Relaxed structures from a DFT study of Al(CH3CH(CH2)CH3)3 adsorbed on Al/Ni-terminated NiAl(110) precovered with 3.0 (Cp) per nm²

They can include metastable forms and reference structures, such as a clean host or a free molecule. Learned potentials proposed many of the starting structures, and made any amorphous part.

A slab (Al57C37H52Ni56), relaxed in rev-vdW-DF2 with the first 56 atoms held:
202
Lattice="14.112 0 0 -4.704 11.6418 0 0 0 27.5" pbc="T T F"
Ni 0 0 6
Ni 7.056 0 6
Al 4.704 0.832 6
Al 11.76 0.832 6
Ni 2.352 1.663 6
Ni 9.408 1.663 6
Al 0 2.495 6
Al 7.056 2.495 6
Ni 4.704 3.326 6
Ni 11.76 3.326 6
Al 2.352 4.158 6
Al 9.408 4.158 6
Ni 0 4.989 6
Ni 7.056 4.989 6
Al -2.352 5.821 6
Al 4.704 5.821 6
Ni 2.352 6.652 6
Ni 9.408 6.652 6
Al 0 7.484 6
Al 7.056 7.484 6
Ni -2.352 8.316 6
Ni 4.704 8.316 6
Al 2.352 9.147 6
Al 9.408 9.147 6
Ni 0 9.979 6
Ni 7.056 9.979 6
Al -2.352 10.81 6
Al 4.704 10.81 6
Ni 3.528 0 8.037
Ni 10.584 0 8.037
Al 1.176 0.832 8.037
Al 8.232 0.832 8.037
Ni 5.88 1.663 8.037
Ni 12.936 1.663 8.037
Al 3.528 2.495 8.037
Al 10.584 2.495 8.037
Ni 1.176 3.326 8.037
Ni 8.232 3.326 8.037
Al -1.176 4.158 8.037
Al 5.88 4.158 8.037
Ni 3.528 4.989 8.037
Ni 10.584 4.989 8.037
Al 1.176 5.821 8.037
Al 8.232 5.821 8.037
Ni -1.176 6.652 8.037
Ni 5.88 6.652 8.037
Al 3.528 7.484 8.037
Al 10.584 7.484 8.037
Ni 1.176 8.316 8.037
Ni 8.232 8.316 8.037
Al -1.176 9.147 8.037
Al 5.88 9.147 8.037
Ni -3.528 9.979 8.037
Ni 3.528 9.979 8.037
Al 1.176 10.81 8.037
Al 8.232 10.81 8.037
Ni 2.362 1.653 10.024
Al 0.019 2.496 10
Al 7.064 2.485 10.023
Al 9.412 4.155 9.996
Ni 9.391 6.682 10.021
Ni 4.711 8.271 10.028
Al 2.356 9.139 9.997
Ni 0.023 9.993 10.04
Ni 2.351 11.62 10.046
Al 4.677 0.807 10.065
Al 11.742 0.834 10.074
Ni 9.411 1.644 10.12
Ni 4.713 3.34 10.089
Ni 11.776 3.34 10.055
Al 2.372 4.163 10.08
Ni -0.006 4.983 10.119
Ni 7.019 4.996 10.076
Al -2.328 5.827 10.061
Al 4.699 5.806 10.132
Ni 2.348 6.63 10.091
Al -0.011 7.459 10.065
Al 7.059 7.49 10.082
Ni -2.359 8.33 10.073
Al 9.41 9.158 10.126
Ni 7.093 9.995 10.113
Al -2.336 10.815 10.113
Al 4.712 10.812 10.052
Ni 9.412 11.618 10.076
Ni 5.888 1.644 11.9
Ni 12.999 1.724 11.908
Ni 8.292 3.301 11.914
Ni 10.555 4.957 11.916
Ni 1.225 8.353 11.927
Ni 3.477 9.944 11.926
Ni 1.149 3.31 11.955
Al -1.096 9.114 12.028
Al 5.83 9.169 12.016
Ni 10.497 0.028 12.079
Al 1.183 0.861 12.083
Al 3.513 2.477 12.102
Al 8.272 5.757 12.053
Ni -1.182 6.613 12.119
Ni 5.915 6.696 12.129
Al 10.577 7.434 12.055
Al 3.509 7.524 12.106
Ni 8.212 8.251 12.144
Ni -3.429 9.942 12.148
Al 8.166 0.835 12.218
Al 10.618 2.519 12.187
Al 5.957 4.05 12.178
Al -1.185 4.12 12.236
Ni 3.461 5.007 12.17
Al 1.15 5.816 12.193
Al 1.206 10.811 12.217
Al 8.195 10.914 12.155
Ni -1.112 11.63 12.181
C 6.135 5.944 14.144
C 3.788 6.038 14.059
C 5.027 6.849 14.059
C 9.187 8.139 14.054
C 8.047 9.009 14.128
C 10.405 8.991 14.051
C -4.14 10.358 14.117
C 5.631 4.572 14.218
C 4.173 4.657 14.158
C 8.507 10.405 14.176
C 10.22 0.263 14.277
C -1.01 6.309 14.272
H -1.658 10.495 14.325
C -0.921 11.296 14.33
H -1.611 7.206 14.422
H 5.998 10.944 14.443
C 8.807 0.457 14.498
C 10.848 1.534 14.525
H 7.111 6.227 14.541
H 2.877 6.42 14.513
H 9.204 7.141 14.5
H 5.034 7.856 14.479
H -2.792 8.663 14.549
H 11.925 1.696 14.573
H 3.528 3.886 14.576
H 11.546 4.728 14.584
C -1.51 4.988 14.574
C 0.398 6.286 14.594
H 1.01 7.187 14.647
H 7.098 8.696 14.567
H -3.539 11.149 14.567
H 3.387 11.283 14.595
H 0.915 10.045 14.75
C 3.447 0.972 14.834
H 2.463 1.438 14.76
C 8.593 1.811 14.826
C 9.842 2.472 14.839
H 6.131 3.812 14.821
C 0.414 11.011 14.828
H 8.026 11.125 14.843
H 7.629 2.275 15.015
C -0.439 4.198 15.024
C 0.729 4.995 15.043
H 9.985 3.526 15.063
H -0.486 3.146 15.3
H 1.711 4.656 15.364
C 4.529 1.469 15.548
C 5.555 0.479 15.568
H 2.866 9.434 15.889
H 6.542 0.608 16.006
H 4.581 2.431 16.056
H -0.611 8.516 16.266
H 5.191 8.759 16.547
H -1.829 9.779 16.459
H 3.328 7.078 16.659
H -2.593 6.871 16.811
H 4.885 10.478 16.928
H 1.653 7.575 17.027
C -1.05 9.216 17.007
C 3.082 9.235 16.962
H 10.441 8.267 17.096
C 2.711 7.777 17.246
C 4.589 9.445 17.169
H 2.102 0.129 17.311
C -2.933 7.598 17.569
Al 0.308 10.569 17.593
H 2.336 1.843 17.719
C 2.258 10.193 17.841
H 2.741 11.192 17.84
C 2.043 0.861 18.131
H -0.348 6.72 18.098
C -1.739 8.394 18.115
H 4.857 9.257 18.221
H 2.877 7.545 18.312
H 10.665 7.036 18.366
H 0.992 0.933 18.453
H 4.789 1.33 18.52
C -0.756 7.452 18.815
C 4.429 0.344 18.876
H -2.135 9.094 18.875
H 2.361 9.854 18.894
C 2.956 0.481 19.3
H 0.096 7.998 19.251
H -1.245 6.89 19.626
H -2.092 11.142 19.683
H 5.035 0.148 19.785
H 3.112 2.497 20.105
C 2.791 1.495 20.438
H 1.744 1.57 20.772
H 3.408 1.221 21.308

A slab (Al57C37H52Ni56), relaxed in rev-vdW-DF2 with the first 56 atoms held:
202
Lattice="14.112 0 0 -4.704 11.6418 0 0 0 27.5" pbc="T T F"
Ni 0 0 6
Ni 7.056 0 6
Al 4.704 0.832 6
Al 11.76 0.832 6
Ni 2.352 1.663 6
Ni 9.408 1.663 6
Al 0 2.495 6
Al 7.056 2.495 6
Ni 4.704 3.326 6
Ni 11.76 3.326 6
Al 2.352 4.158 6
Al 9.408 4.158 6
Ni 0 4.989 6
Ni 7.056 4.989 6
Al -2.352 5.821 6
Al 4.704 5.821 6
Ni 2.352 6.652 6
Ni 9.408 6.652 6
Al 0 7.484 6
Al 7.056 7.484 6
Ni -2.352 8.316 6
Ni 4.704 8.316 6
Al 2.352 9.147 6
Al 9.408 9.147 6
Ni 0 9.979 6
Ni 7.056 9.979 6
Al -2.352 10.81 6
Al 4.704 10.81 6
Ni 3.528 0 8.037
Ni 10.584 0 8.037
Al 1.176 0.832 8.037
Al 8.232 0.832 8.037
Ni 5.88 1.663 8.037
Ni 12.936 1.663 8.037
Al 3.528 2.495 8.037
Al 10.584 2.495 8.037
Ni 1.176 3.326 8.037
Ni 8.232 3.326 8.037
Al -1.176 4.158 8.037
Al 5.88 4.158 8.037
Ni 3.528 4.989 8.037
Ni 10.584 4.989 8.037
Al 1.176 5.821 8.037
Al 8.232 5.821 8.037
Ni -1.176 6.652 8.037
Ni 5.88 6.652 8.037
Al 3.528 7.484 8.037
Al 10.584 7.484 8.037
Ni 1.176 8.316 8.037
Ni 8.232 8.316 8.037
Al -1.176 9.147 8.037
Al 5.88 9.147 8.037
Ni -3.528 9.979 8.037
Ni 3.528 9.979 8.037
Al 1.176 10.81 8.037
Al 8.232 10.81 8.037
Ni 2.362 1.654 10.026
Al 0.018 2.495 10
Al 7.063 2.486 10.023
Al 9.411 4.156 9.996
Ni 9.39 6.683 10.02
Ni 4.71 8.272 10.028
Al 2.354 9.139 9.998
Ni 0.02 9.993 10.04
Ni 2.35 11.621 10.046
Al 4.677 0.808 10.064
Al 11.74 0.835 10.074
Ni 9.41 1.645 10.12
Ni 4.713 3.34 10.089
Ni 11.776 3.341 10.056
Al 2.372 4.164 10.079
Ni -0.006 4.982 10.118
Ni 7.019 4.997 10.076
Al -2.328 5.828 10.06
Al 4.699 5.807 10.132
Ni 2.347 6.63 10.091
Al -0.012 7.459 10.066
Al 7.058 7.491 10.082
Ni -2.36 8.332 10.071
Al 9.409 9.158 10.124
Ni 7.092 9.995 10.112
Al -2.337 10.815 10.113
Al 4.711 10.812 10.053
Ni 9.41 11.618 10.076
Ni 5.886 1.645 11.9
Ni 12.997 1.724 11.907
Ni 8.291 3.303 11.914
Ni 10.555 4.959 11.915
Ni 1.222 8.352 11.929
Ni 3.475 9.945 11.926
Ni 1.149 3.31 11.954
Al -1.099 9.113 12.031
Al 5.828 9.172 12.017
Ni 10.495 0.032 12.079
Al 1.181 0.862 12.082
Al 3.513 2.479 12.103
Al 8.272 5.759 12.052
Ni -1.183 6.609 12.117
Ni 5.915 6.701 12.13
Al 10.576 7.434 12.053
Al 3.507 7.525 12.106
Ni 8.211 8.253 12.142
Ni -3.434 9.943 12.146
Al 8.163 0.836 12.217
Al 10.617 2.521 12.185
Al -1.185 4.12 12.242
Al 5.956 4.051 12.177
Ni 3.461 5.009 12.171
Al 1.149 5.816 12.192
Al 1.202 10.81 12.215
Al 8.192 10.916 12.155
Ni -1.114 11.631 12.179
C 10.402 8.994 14.047
C 3.788 6.044 14.06
C 6.136 5.951 14.143
C 5.027 6.855 14.061
C 9.185 8.14 14.052
C 8.043 9.008 14.128
C -4.147 10.361 14.114
C 5.633 4.579 14.216
C 4.174 4.663 14.158
C 8.501 10.405 14.177
C 10.214 0.279 14.28
C -1.011 6.258 14.273
H -1.695 10.537 14.319
C -0.94 11.321 14.329
H -1.635 7.144 14.397
H 6.002 10.965 14.444
C 8.798 0.456 14.494
C 10.827 1.557 14.532
H 7.111 6.234 14.54
H 2.876 6.424 14.513
H 9.205 7.143 14.498
H 5.033 7.862 14.482
H -2.793 8.668 14.543
H 11.901 1.731 14.587
H 3.53 3.892 14.576
H 11.574 4.651 14.591
C -1.487 4.929 14.576
C 0.393 6.267 14.604
H 7.095 8.693 14.566
H -3.549 11.155 14.563
H 3.387 11.275 14.588
H 2.481 1.493 14.742
H 0.989 7.179 14.652
C 3.455 1.008 14.823
C 8.567 1.808 14.821
C 9.808 2.484 14.841
H 6.133 3.82 14.82
H 0.867 10.033 14.761
C 0.381 11.007 14.844
H 8.02 11.125 14.843
H 7.596 2.26 15.006
C -0.403 4.165 15.044
H 9.937 3.54 15.062
C 0.747 4.987 15.066
H -0.43 3.114 15.325
H 1.734 4.671 15.398
C 4.543 1.483 15.544
C 5.543 0.468 15.58
H 2.78 9.531 15.935
H 6.527 0.573 16.032
H 4.612 2.446 16.048
H -0.676 8.481 16.197
H -1.922 9.71 16.428
H 3.332 7.172 16.615
H 5.123 8.936 16.568
H -2.696 6.819 16.695
H 1.638 7.585 17
C -1.13 9.147 16.958
C 2.998 9.304 17.002
H 4.747 10.621 17.025
H 1.969 0.075 17.127
H 10.356 8.208 17.068
C 2.687 7.822 17.228
C 4.493 9.568 17.221
C -3.012 7.515 17.493
H 2.153 1.784 17.58
Al 0.18 10.529 17.586
H -0.416 6.602 17.909
C 2.126 10.193 17.906
C 1.851 0.791 17.955
C -1.798 8.278 18.043
H 2.579 11.203 17.97
H 0.781 0.841 18.216
H 10.604 6.921 18.277
H 2.861 7.556 18.284
H 4.771 9.344 18.265
H 4.56 1.284 18.501
C -0.804 7.299 18.672
C 4.198 0.29 18.83
H -2.171 8.943 18.846
H 2.205 9.802 18.943
H 0.06 7.819 19.116
C 2.699 0.399 19.169
H -1.278 6.698 19.464
H -2.359 11.05 19.512
H 4.752 0.1 19.773
H 2.783 2.402 20.016
C 2.456 1.392 20.313
H 1.39 1.449 20.587
H 3.024 1.109 21.211

A slab (Al57C37H52Ni56), relaxed in rev-vdW-DF2 with the first 56 atoms held:
202
Lattice="14.112 0 0 -4.704 11.6418 0 0 0 27.5" pbc="T T F"
Ni 0 0 6
Ni 7.056 0 6
Al 4.704 0.832 6
Al 11.76 0.832 6
Ni 2.352 1.663 6
Ni 9.408 1.663 6
Al 0 2.495 6
Al 7.056 2.495 6
Ni 4.704 3.326 6
Ni 11.76 3.326 6
Al 2.352 4.158 6
Al 9.408 4.158 6
Ni 0 4.989 6
Ni 7.056 4.989 6
Al -2.352 5.821 6
Al 4.704 5.821 6
Ni 2.352 6.652 6
Ni 9.408 6.652 6
Al 0 7.484 6
Al 7.056 7.484 6
Ni -2.352 8.316 6
Ni 4.704 8.316 6
Al 2.352 9.147 6
Al 9.408 9.147 6
Ni 0 9.979 6
Ni 7.056 9.979 6
Al -2.352 10.81 6
Al 4.704 10.81 6
Ni 3.528 0 8.037
Ni 10.584 0 8.037
Al 1.176 0.832 8.037
Al 8.232 0.832 8.037
Ni 5.88 1.663 8.037
Ni 12.936 1.663 8.037
Al 3.528 2.495 8.037
Al 10.584 2.495 8.037
Ni 1.176 3.326 8.037
Ni 8.232 3.326 8.037
Al -1.176 4.158 8.037
Al 5.88 4.158 8.037
Ni 3.528 4.989 8.037
Ni 10.584 4.989 8.037
Al 1.176 5.821 8.037
Al 8.232 5.821 8.037
Ni -1.176 6.652 8.037
Ni 5.88 6.652 8.037
Al 3.528 7.484 8.037
Al 10.584 7.484 8.037
Ni 1.176 8.316 8.037
Ni 8.232 8.316 8.037
Al -1.176 9.147 8.037
Al 5.88 9.147 8.037
Ni -3.528 9.979 8.037
Ni 3.528 9.979 8.037
Al 1.176 10.81 8.037
Al 8.232 10.81 8.037
Al 11.766 0.815 10.017
Al 4.724 0.854 10.042
Ni 9.413 1.69 10.034
Al -0.029 2.462 10.006
Ni 11.723 3.297 10.01
Al 9.406 4.172 10.046
Ni -0.041 4.981 10.035
Ni 7.062 5.027 10.048
Al 11.715 5.789 10.041
Ni 9.383 6.636 10.006
Al 2.386 9.184 9.994
Al 4.733 10.826 10.024
Ni 7.081 0.065 10.122
Ni 2.344 1.66 10.089
Al 7.06 2.532 10.067
Ni 4.694 3.322 10.119
Al 2.357 4.167 10.056
Al 4.695 5.833 10.106
Ni 2.368 6.672 10.131
Al -0.009 7.475 10.081
Al 7.03 7.473 10.07
Ni 4.735 8.329 10.085
Al 9.442 9.128 10.064
Ni -0.011 9.964 10.119
Ni 7.073 9.95 10.072
Al -2.368 10.783 10.063
Ni 9.422 11.591 10.143
Ni -2.325 8.303 10.17
Ni 3.536 0.017 11.902
Ni 10.618 0.019 11.945
Ni 12.923 1.589 11.94
Ni 1.069 3.298 11.886
Ni 8.229 8.294 11.922
Ni 1.367 8.413 11.92
Ni 3.562 10.055 11.918
Ni 8.291 3.386 11.978
Ni -1.289 6.421 12.004
Ni 5.862 1.741 12.054
Al -1.24 4.012 12.123
Al 5.908 4.21 12.088
Ni 10.546 4.912 12.052
Ni 3.468 4.983 12.083
Al 1.107 5.825 12.095
Ni 5.881 6.692 12.099
Al 10.538 7.381 12.12
Ni -3.479 9.904 12.11
Al 1.211 10.874 12.098
Al 1.164 0.833 12.196
Al 8.318 0.873 12.159
Al 3.482 2.528 12.227
Al 10.604 2.465 12.197
Al 8.262 5.829 12.207
Al 3.583 7.568 12.223
Al 8.21 10.782 12.211
Al -1.143 9.14 12.252
Al 5.874 9.225 12.287
H 1.007 8.78 13.481
H -1.199 6.401 13.63
C -0.064 6.806 13.715
H 2.95 5.149 13.78
H 5.936 6.498 13.95
C -0.057 8.317 13.882
C 3.434 4.184 14.133
C 5.363 7.45 14.116
C 5.975 1.419 14.155
H 1.513 3.007 14.219
C -3.385 10.223 14.239
C 5.729 0.005 14.347
C 7.391 1.606 14.317
C 1.442 0.016 14.439
H 7.88 2.576 14.4
C 9.343 9.915 14.448
C 7.997 0.345 14.531
H 5.261 2.182 14.46
H 7.148 8.737 14.472
H 8.974 8.896 14.53
H -2.595 9.525 14.518
H 0.033 11.224 14.508
H 2.388 0.537 14.571
C 2.526 3.145 14.607
C 6.072 8.637 14.559
C 2.261 11.004 14.555
H 9.051 0.158 14.728
C 0.166 0.537 14.727
H 2.427 9.946 14.725
C 8.634 11.111 14.712
H 3.362 6.67 14.824
C 4.09 7.474 14.792
H -0.083 1.579 14.916
H 7.573 11.199 14.941
C 0.377 6.256 14.967
H 11.855 2.539 15.108
H -1.097 3.856 15.119
C 4.488 4.259 15.108
H 5.313 4.962 15.092
H -2.554 7.15 15.104
H 0.458 5.192 15.185
C 0.282 8.514 15.29
H 7.809 6.235 15.423
Al 10.572 4.768 15.496
C 5.266 9.302 15.507
C 12.105 3.485 15.623
C 4.066 8.591 15.645
H 9.923 7.25 15.742
C 3.046 2.62 15.794
H 0.392 9.482 15.776
H 6.983 3.948 15.924
C 10.886 6.721 15.872
C 0.593 7.295 15.885
C 4.244 3.311 16.099
H 5.549 10.196 16.063
H 9.007 2.833 16.199
H 3.258 8.835 16.331
H 2.589 1.847 16.41
C 7.485 5.954 16.441
C 9.053 3.907 16.453
H 6.441 6.283 16.572
H -1.847 9.025 16.6
C 7.63 4.447 16.666
H 0.368 2.652 16.942
H 0.925 7.162 16.915
H 12.449 1.038 17.041
H 4.879 3.11 16.959
C 12.38 3.21 17.135
H 8.1 6.526 17.151
H 10.807 1.694 17.276
H 0.114 4.378 17.282
H -1.642 6.637 17.34
C -2.646 7.095 17.262
H -3.464 9.112 17.332
H 9.563 3.905 17.443
C -2.481 8.614 17.399
C 11.867 1.826 17.546
C -0.254 3.364 17.504
H 11.836 3.947 17.76
C 7.109 4.078 18.062
H 7.116 2.987 18.214
H 6.087 4.449 18.236
H 10.491 5.508 18.447
H -2.029 8.886 18.367
C 10.64 6.596 18.453
H 9.645 7.069 18.467
H 11.961 1.67 18.633
H -0.092 3.18 18.578
H 7.758 4.524 18.834
H 11.139 6.857 19.4

A slab (Al57C37H52Ni56), relaxed in rev-vdW-DF2 with the first 56 atoms held:
202
Lattice="14.112 0 0 -4.704 11.6418 0 0 0 27.5" pbc="T T F"
Ni 0 0 6
Ni 7.056 0 6
Al 4.704 0.832 6
Al 11.76 0.832 6
Ni 2.352 1.663 6
Ni 9.408 1.663 6
Al 0 2.495 6
Al 7.056 2.495 6
Ni 4.704 3.326 6
Ni 11.76 3.326 6
Al 2.352 4.158 6
Al 9.408 4.158 6
Ni 0 4.989 6
Ni 7.056 4.989 6
Al -2.352 5.821 6
Al 4.704 5.821 6
Ni 2.352 6.652 6
Ni 9.408 6.652 6
Al 0 7.484 6
Al 7.056 7.484 6
Ni -2.352 8.316 6
Ni 4.704 8.316 6
Al 2.352 9.147 6
Al 9.408 9.147 6
Ni 0 9.979 6
Ni 7.056 9.979 6
Al -2.352 10.81 6
Al 4.704 10.81 6
Ni 3.528 0 8.037
Ni 10.584 0 8.037
Al 1.176 0.832 8.037
Al 8.232 0.832 8.037
Ni 5.88 1.663 8.037
Ni 12.936 1.663 8.037
Al 3.528 2.495 8.037
Al 10.584 2.495 8.037
Ni 1.176 3.326 8.037
Ni 8.232 3.326 8.037
Al -1.176 4.158 8.037
Al 5.88 4.158 8.037
Ni 3.528 4.989 8.037
Ni 10.584 4.989 8.037
Al 1.176 5.821 8.037
Al 8.232 5.821 8.037
Ni -1.176 6.652 8.037
Ni 5.88 6.652 8.037
Al 3.528 7.484 8.037
Al 10.584 7.484 8.037
Ni 1.176 8.316 8.037
Ni 8.232 8.316 8.037
Al -1.176 9.147 8.037
Al 5.88 9.147 8.037
Ni -3.528 9.979 8.037
Ni 3.528 9.979 8.037
Al 1.176 10.81 8.037
Al 8.232 10.81 8.037
Ni 2.363 1.649 10.021
Al 0.022 2.498 10.003
Al 7.063 2.483 10.022
Ni 11.784 3.346 10.041
Al 9.414 4.155 9.992
Ni 9.388 6.678 10.025
Ni 4.709 8.267 10.023
Al 2.358 9.138 9.996
Al 4.677 0.804 10.068
Al 11.742 0.834 10.069
Ni 9.406 1.637 10.1
Ni 4.714 3.338 10.085
Al 2.373 4.163 10.083
Ni -0.005 4.989 10.133
Ni 7.022 4.995 10.075
Al -2.329 5.829 10.064
Al 4.699 5.803 10.135
Ni 2.349 6.63 10.088
Al -0.01 7.463 10.063
Al 7.056 7.488 10.081
Ni -2.362 8.327 10.069
Al 9.408 9.157 10.123
Ni 0.038 9.999 10.056
Ni 7.093 9.992 10.11
Al -2.337 10.812 10.106
Al 4.71 10.811 10.056
Ni 2.34 11.612 10.068
Ni 9.411 11.619 10.076
Ni 5.884 1.641 11.898
Ni 12.994 1.723 11.905
Ni 8.296 3.306 11.907
Ni 10.549 4.958 11.919
Ni 1.226 8.363 11.922
Ni 3.461 9.947 11.925
Ni 1.149 3.318 11.961
Al -1.103 9.12 12.013
Al 5.822 9.169 12.009
Ni 10.504 0.036 12.082
Al 1.178 0.867 12.083
Al 3.511 2.478 12.097
Al 10.622 2.524 12.129
Al 8.267 5.756 12.056
Ni -1.184 6.63 12.126
Ni 5.906 6.697 12.132
Al 10.574 7.436 12.053
Al 3.508 7.528 12.11
Ni 8.205 8.248 12.139
Ni -3.434 9.943 12.143
Al 8.169 0.85 12.206
Al 5.96 4.045 12.171
Al -1.19 4.122 12.229
Ni 3.466 5.009 12.184
Al 1.156 5.829 12.19
Al 8.195 10.914 12.151
Ni -1.14 11.637 12.165
Al 1.187 10.819 12.373
C 9.181 8.127 14.046
C 10.401 8.977 14.043
C 6.154 5.935 14.132
C 3.805 6.012 14.093
C 5.037 6.831 14.075
C 8.044 9 14.122
C -4.14 10.346 14.113
C 4.201 4.634 14.177
C 5.661 4.559 14.211
C 8.508 10.395 14.17
C 10.223 0.153 14.282
C -1.02 6.367 14.287
H -1.622 10.384 14.333
C -0.872 11.173 14.285
H 5.977 10.819 14.424
C 8.806 0.371 14.458
H 11.508 4.802 14.537
C -1.542 5.04 14.52
H 7.129 6.219 14.527
H 9.195 7.128 14.49
H -1.599 7.264 14.498
H 5.048 7.835 14.503
H -2.797 8.643 14.536
H 3.377 11.204 14.529
C 10.871 1.393 14.565
H 11.947 1.545 14.605
H 3.569 3.851 14.593
C 0.393 6.296 14.583
H 2.895 6.387 14.554
H 7.097 8.687 14.566
H -3.534 11.133 14.562
H 1.029 7.177 14.669
C 0.497 10.863 14.711
C 3.548 0.848 14.802
H 2.578 1.345 14.756
C 8.606 1.715 14.825
H 6.177 3.805 14.808
H 0.889 9.847 14.787
H 8.028 11.11 14.843
C 9.877 2.347 14.922
C -0.478 4.198 14.887
C 0.708 4.972 14.934
H 7.647 2.191 15.01
H 10.027 3.421 15.026
H -0.543 3.136 15.11
H 1.688 4.591 15.212
C 5.666 0.315 15.463
C 4.675 1.315 15.489
H 8.466 4.702 15.911
H 6.62 0.368 15.981
H 4.765 2.279 15.989
H 6.062 9.892 16.642
H 9.792 6.656 16.8
H 12.472 1.783 16.907
H 10.724 5.138 16.904
H 7.303 6.683 16.937
C 8.544 4.864 17.009
H 7.167 11.216 17.096
H 4.053 11.436 17.057
H 12.138 3.481 17.214
H 6.383 5.177 17.206
C 9.828 5.659 17.273
Al 9.954 2.08 17.381
C 7.326 5.697 17.434
H 7.583 2.996 17.54
C 6.571 10.379 17.494
C 11.911 2.461 17.58
C 8.563 3.491 17.705
C 9.286 0.266 17.909
H 7.264 9.643 17.932
H 0.427 1.931 18.304
H 4.202 9.155 18.254
H 9.963 5.814 18.356
H 7.353 5.876 18.522
C 5.533 10.857 18.512
H 8.482 0.475 18.644
H 0.092 3.642 18.663
H 8.593 3.674 18.801
C 12.504 2.323 18.995
C -0.101 2.607 18.995
C 4.763 9.651 19.065
H 12.364 1.279 19.335
H 6.081 11.316 19.358
H 5.438 8.904 19.514
H 11.865 4.29 19.678
H 4.037 9.959 19.831
H 0.341 2.484 19.997
C 11.79 3.236 19.996
H 10.718 2.993 20.082
H 12.23 3.156 21.002
